Relaxed structures: I-42d AgAlS2(110) on C2/m AlNbO4(110)

2 cells of AgAlS2(110) on 2 of AlNbO4(110), with [1-1-1] along [1-10]; the film is strained by −1.0% and −4.5% in the plane and +3.2% along its normal. The learned potential PET-MAD placed the film on the substrate, for up to three pairs of terminations. DFT then relaxed up to 6 Å on each side of the interface, with the rest of the substrate held and the rest of the film rigid, and the same atoms of each slab alone.

The interface (18 Ag, 42 Al, 24 Nb, 96 O and 36 S atoms), relaxed in r2SCAN+rVV10:
216
Lattice="6.338 0 0 -2.5544 12.3732 0 0 0 53.76" pbc="T T F"
O 3.994 6.161 7.317
O -0.452 12.348 7.317
O 3.838 2.087 7.672
O -0.608 8.274 7.672
O -0.446 4.483 7.789
O 1.446 10.669 7.789
Al 3.798 0.165 7.961
Al -0.648 6.352 7.961
O 5.607 0.463 8.075
O 1.16 6.65 8.075
Nb 5.616 2.739 8.239
Nb 1.17 8.925 8.239
O 1.046 2.178 8.688
O 2.938 8.364 8.688
Nb 2.882 6.098 8.77
Nb -1.564 12.285 8.77
O 2.7 4.307 9.025
O -1.747 10.494 9.025
Al 2.753 2.523 9.261
Al -1.693 8.71 9.261
O 2.998 0.585 9.558
O 4.89 6.772 9.558
O 4.809 2.817 9.887
O 0.363 9.004 9.887
O 0.851 0.338 10.819
O 2.743 6.524 10.819
O 2.631 2.526 11.165
O 4.523 8.712 11.165
Al 2.703 0.57 11.415
Al 4.595 6.756 11.415
O 4.781 4.952 11.67
O 0.335 11.138 11.67
Nb 4.639 3.178 11.806
Nb 0.193 9.364 11.806
O 4.465 0.881 11.948
O 0.019 7.067 11.948
O -0.02 2.6 12.327
O 1.872 8.786 12.327
Nb 6.158 0.302 12.497
Nb 1.712 6.489 12.497
O 1.577 4.705 12.624
O 3.469 10.892 12.624
Al 1.725 2.892 12.843
Al 3.617 9.078 12.843
O 1.836 0.944 13.063
O 3.728 7.13 13.063
O 3.573 3.113 13.398
O -0.873 9.3 13.398
O 6.104 0.693 14.417
O 1.658 6.879 14.417
O 1.504 2.862 14.752
O 3.396 9.049 14.752
Al 1.615 0.914 14.972
Al 3.507 7.101 14.972
O 3.654 5.287 15.191
O -0.792 11.474 15.191
Nb 3.519 3.504 15.318
Nb -0.927 9.69 15.318
O 3.36 1.206 15.488
O -1.087 7.393 15.488
O 5.206 2.94 15.898
O 0.759 9.126 15.898
Nb 5.046 0.642 16.067
Nb 0.6 6.829 16.067
O 0.465 5.045 16.195
O 2.357 11.232 16.195
Al 0.613 3.232 16.413
Al 2.504 9.418 16.413
O 0.724 1.284 16.634
O 2.616 7.471 16.634
O 2.461 3.453 16.968
O -1.985 9.64 16.968
O 4.992 1.033 17.987
O 0.546 7.219 17.987
O 0.391 3.202 18.322
O 2.283 9.389 18.322
Al 0.502 1.254 18.542
Al 2.394 7.441 18.542
O 2.542 5.627 18.761
O -1.904 11.814 18.761
Nb 2.407 3.844 18.889
Nb -2.039 10.03 18.889
O 2.247 1.546 19.058
O 4.139 7.733 19.058
O 4.093 3.28 19.468
O -0.353 9.466 19.468
Nb 3.934 0.982 19.637
Nb -0.512 7.169 19.637
O -0.647 5.386 19.765
O 1.245 11.572 19.765
Al -0.5 3.572 19.984
Al 1.392 9.758 19.984
O 5.949 1.624 20.204
O 1.503 7.811 20.204
O 1.349 3.793 20.538
O 3.241 9.98 20.538
O 3.88 1.373 21.557
O -0.566 7.559 21.557
O -0.721 3.542 21.892
O 1.171 9.729 21.892
Al 5.728 1.595 22.112
Al 1.282 7.781 22.112
O 1.43 5.967 22.331
O 3.321 12.154 22.331
Nb 1.295 4.184 22.459
Nb 3.186 10.371 22.459
O 1.129 1.894 22.638
O 3.023 8.085 22.609
O 2.988 3.611 23.004
O -1.457 9.817 23.047
Nb 2.811 1.325 23.223
Nb 4.702 7.524 23.199
O 4.568 5.735 23.297
O 0.122 11.919 23.364
Al 4.734 3.931 23.476
Al 0.302 10.104 23.572
O 4.83 1.924 23.757
O 0.399 8.168 23.794
O 0.244 4.155 24.109
O 2.133 10.34 24.126
O 4.632 7.905 25.082
O 2.743 1.739 25.161
O 4.505 3.861 25.311
Al 4.612 1.886 25.609
O 0.104 10.082 25.561
Al 0.191 8.121 25.699
O 0.244 6.301 25.934
O 4.691 0.116 25.999
Nb 0.101 4.526 26.046
Nb 2.076 10.684 26.101
O 0.026 2.177 26.156
O 1.977 8.396 26.186
O 1.845 4.021 26.488
O 3.803 10.153 26.557
O 3.498 6.075 26.748
Al 3.587 4.318 26.756
Nb 3.691 7.861 26.806
Nb 1.706 1.713 26.881
O -0.829 12.292 27.014
Al -0.768 10.364 27.239
O 3.699 2.514 27.34
O -0.803 8.457 27.3
O 5.258 4.379 27.649
O 1.26 10.403 27.913
Al 4.899 2.892 28.757
S 0.872 2.751 29.041
S 2.712 7.629 29.251
Al 2.375 10.014 29.295
S -1.77 10.62 29.326
S 4.375 0.793 29.512
Ag 1.007 5.321 29.73
Ag 1.973 0.509 29.801
S 3.785 4.215 30.473
Al 3.8 6.447 30.947
Ag -0.655 9.419 31.144
S -0.342 6.91 31.283
S 1.788 10.324 31.426
Al 4.888 0.125 31.546
Ag 1.755 3.25 31.669
S 0.623 0.863 31.873
S 2.777 6.759 32.984
Ag 4.232 3.503 33.079
S 3.858 0.972 33.341
Al 0.56 6.359 33.327
Ag 3.013 9.251 33.4
Al 1.831 0.058 33.497
S 0.318 4.129 33.557
S -0.987 10.228 33.616
S 0.984 0.999 35.292
S -0.294 7.186 35.292
Ag 4.957 0.146 35.476
Al 1.165 3.217 35.478
Ag 3.68 6.332 35.476
Al -0.112 9.403 35.478
S 3.301 3.844 35.666
S 2.024 10.03 35.666
S 0.132 3.84 37.371
S -1.145 10.027 37.371
Ag 1.787 0.14 37.565
Al 4.333 3.217 37.559
Ag 0.509 6.327 37.565
Al 3.056 9.404 37.559
S 4.149 0.999 37.747
S 2.872 7.186 37.747
S 3.514 4.093 39.456
S 2.237 10.279 39.456
Al 4.973 0.123 39.643
Ag 1.149 3.239 39.64
Al 3.695 6.31 39.643
Ag -0.128 9.426 39.64
S 0.77 0.75 39.83
S -0.507 6.937 39.83
S 3.978 0.691 41.594
S 2.701 6.878 41.594
Al 1.817 0.11 41.703
Ag 4.35 3.189 41.664
Al 0.54 6.297 41.703
Ag 3.072 9.376 41.664
S 0.363 4.083 41.91
S -0.914 10.27 41.91
S 0.889 1.008 43.538
S -0.388 7.195 43.538
Al 1.218 3.216 43.816
Al -0.059 9.402 43.816
S 3.365 3.886 43.922
S 2.088 10.072 43.922
Ag 4.845 0.283 44.126
Ag 3.568 6.47 44.126
Ag 2.183 0.007 45.427
Al 4.619 2.783 45.394
Ag 0.906 6.193 45.427
Al 3.342 8.97 45.394
S 0.233 3.759 45.742
S -1.045 9.945 45.742
S 4.154 0.994 46.462
S 2.877 7.181 46.462

The strained slab of I-42d AgAlS2(110) alone (18 Ag, 18 Al and 36 S atoms), relaxed in r2SCAN+rVV10:
72
Lattice="6.338 0 0 -2.5544 12.3732 0 0 0 32" pbc="T T F"
S 0.154 3.815 7.084
S -1.123 10.002 7.084
S 4.282 0.878 7.807
S 3.005 7.065 7.807
Ag 0.744 5.939 8.141
Ag -0.533 12.126 8.141
Al 4.833 2.991 8.161
Al 3.556 9.178 8.161
Ag 1.025 3.269 9.396
Ag -0.252 9.455 9.396
S 3.499 3.979 9.641
S 2.222 10.166 9.641
Al 5.006 0.031 9.748
Al 3.729 6.217 9.748
S 0.765 0.795 10.026
S -0.512 6.982 10.026
S 3.979 0.696 11.642
S 2.702 6.882 11.642
Al 1.847 0.076 11.862
Ag 4.411 3.185 11.917
Al 0.569 6.263 11.863
Ag 3.134 9.371 11.917
S 0.447 4.029 11.962
S -0.83 10.216 11.962
S 1.007 0.963 13.737
S -0.27 7.15 13.737
Ag 4.98 0.11 13.921
Al 1.188 3.181 13.923
Ag 3.703 6.297 13.921
Al -0.089 9.368 13.923
S 3.324 3.808 14.111
S 2.047 9.994 14.111
S 0.156 3.805 15.816
S -1.122 9.991 15.816
Ag 1.81 0.104 16.01
Al 4.356 3.181 16.004
Ag 0.533 6.291 16.01
Al 3.079 9.368 16.004
S 4.172 0.963 16.192
S 2.895 7.15 16.192
S 3.537 4.057 17.901
S 2.26 10.243 17.901
Al 4.996 0.088 18.088
Ag 1.173 3.203 18.085
Al 3.719 6.274 18.088
Ag -0.104 9.39 18.085
S 0.794 0.715 18.275
S -0.483 6.901 18.275
S 4.002 0.655 20.039
S 2.725 6.842 20.039
Al 1.841 0.074 20.148
Ag 4.373 3.154 20.109
Al 0.563 6.261 20.148
Ag 3.096 9.34 20.109
S 0.386 4.047 20.355
S -0.891 10.234 20.355
S 0.912 0.972 21.983
S -0.365 7.159 21.983
Al 1.241 3.18 22.261
Al -0.036 9.366 22.261
S 3.388 3.85 22.367
S 2.111 10.037 22.367
Ag 4.868 0.248 22.571
Ag 3.591 6.434 22.571
Al 4.643 2.747 23.839
Al 3.365 8.934 23.839
Ag 0.929 6.157 23.872
Ag -0.348 12.344 23.872
S 0.256 3.723 24.187
S -1.021 9.91 24.187
S 4.177 0.958 24.907
S 2.9 7.145 24.907
